Relaxed structures: In0.25Ga0.75As0.25Sb0.75/Al0.875Ga0.125Sb on InAs(001)

Each layer is strained to the substrate's lattice, and an alloy is one quasirandom cell.

Bulk In0.25Ga0.75As0.25Sb0.75, strained in its (001) plane (4 As, 12 Ga, 4 In and 12 Sb atoms), relaxed in r2SCAN+rVV10:
32
Lattice="8.6069 0 0 0 8.6069 0 0 0 12.235" pbc="T T T"
Ga 4.24 4.355 0.843
Ga 0.064 4.356 0.879
In 4.426 8.578 0.853
In 8.466 8.575 0.909
As 2.185 4.404 2.266
Sb 6.423 4.327 2.361
Sb 2.173 8.516 2.427
As 6.409 8.603 2.557
Ga 6.362 2.109 3.886
In 2.252 2.282 3.86
Ga 2.252 6.334 3.863
Ga 6.354 6.509 3.878
As 4.318 6.426 5.301
Sb 8.594 6.429 5.297
As 4.397 2.155 5.396
Sb 8.528 2.154 5.395
Ga 4.359 4.319 6.699
Ga 4.327 8.567 6.706
Ga 8.563 4.326 6.854
Ga 8.593 8.564 6.854
Sb 2.187 4.373 8.229
Sb 6.425 4.313 8.341
Sb 2.187 8.522 8.273
Sb 6.429 8.594 8.384
In 2.158 2.158 9.898
Ga 6.438 2.197 9.905
Ga 2.17 6.434 9.87
Ga 6.44 6.413 9.894
Sb 4.307 6.38 11.411
Sb 8.604 6.385 11.409
Sb 4.382 2.245 11.528
Sb 8.519 2.238 11.534

A superlattice of the two layers (21 Al, 8 As, 20 Ga, 7 In and 40 Sb atoms), relaxed in r2SCAN:
96
Lattice="8.6069 0 0 0 8.6069 0 0 0 37.0361" pbc="T T T"
Ga 4.225 4.336 0.799
In 4.412 8.604 0.786
Ga 0.081 4.335 0.874
In 8.475 8.601 0.884
Sb 6.415 4.297 2.322
As 2.195 4.401 2.259
Sb 2.184 8.513 2.403
As 6.394 0.012 2.505
In 2.257 2.273 3.846
Ga 2.259 6.336 3.849
Ga 6.348 6.505 3.823
Ga 6.354 2.103 3.873
As 4.327 6.425 5.284
Sb 8.587 6.428 5.268
As 4.396 2.153 5.39
Sb 8.526 2.151 5.378
Ga 4.358 4.318 6.695
Ga 4.333 8.564 6.703
Ga 8.56 4.326 6.836
Ga 8.592 8.559 6.835
Sb 2.181 4.37 8.228
Sb 6.428 4.313 8.339
Sb 2.185 8.517 8.265
Sb 6.436 8.594 8.381
In 2.153 2.15 9.904
Ga 6.439 2.196 9.909
Ga 2.166 6.433 9.871
Ga 6.442 6.414 9.896
Sb 4.307 6.382 11.414
Sb 8.602 6.388 11.423
Sb 4.383 2.242 11.537
Sb 8.515 2.235 11.552
Ga 0.061 4.358 13.13
Ga 4.243 4.357 13.086
In 4.426 8.574 13.108
In 8.459 8.571 13.175
As 2.188 4.405 14.511
Sb 6.419 4.333 14.621
Sb 2.175 8.514 14.691
As 6.4 8.59 14.831
Ga 6.354 2.114 16.143
In 2.247 2.291 16.116
Ga 2.255 6.324 16.123
Ga 6.35 6.497 16.177
Sb 0.012 6.42 17.589
As 4.293 6.418 17.597
As 4.391 2.174 17.661
Sb 8.521 2.17 17.656
Al 4.3 8.59 18.943
Ga 4.351 4.31 19.014
Al 0.017 8.582 19.127
Al 8.574 4.314 19.179
Sb 2.209 0.002 20.608
Sb 2.206 4.296 20.603
Sb 6.411 8.581 20.595
Sb 6.41 4.319 20.68
Al 6.427 2.126 22.174
Al 2.186 2.15 22.177
Al 2.187 6.451 22.166
Al 6.425 6.474 22.212
Sb 0 2.148 23.714
Sb 0.013 6.457 23.718
Sb 4.308 2.146 23.774
Sb 4.293 6.458 23.781
Al 0 4.304 25.289
Al 4.305 4.303 25.329
Al 0.003 8.605 25.293
Al 4.301 8.606 25.332
Sb 2.145 0.002 26.87
Sb 2.143 4.302 26.874
Sb 6.465 4.311 26.877
Sb 6.463 8.601 26.873
Al 2.151 2.147 28.433
Al 6.456 2.152 28.434
Al 2.15 6.462 28.431
Ga 6.455 6.458 28.433
Sb 0.002 2.139 29.986
Sb 4.302 2.147 29.997
Sb 4.31 6.465 29.995
Sb 8.6 6.473 29.984
Al 0.012 4.305 31.51
Ga 4.294 4.306 31.528
Al 4.318 0.006 31.586
Al 8.592 0.005 31.572
Sb 6.459 4.295 33.038
Sb 2.143 0.004 33.129
Sb 2.148 4.31 33.088
Sb 6.463 0.018 33.177
Al 6.467 6.393 34.642
Al 2.137 2.17 34.677
Al 6.466 2.226 34.693
Al 2.139 6.449 34.676
Sb 4.294 2.259 36.213
Sb 4.32 6.372 36.175
Sb 8.589 6.376 36.235
Sb 0.006 2.252 36.274
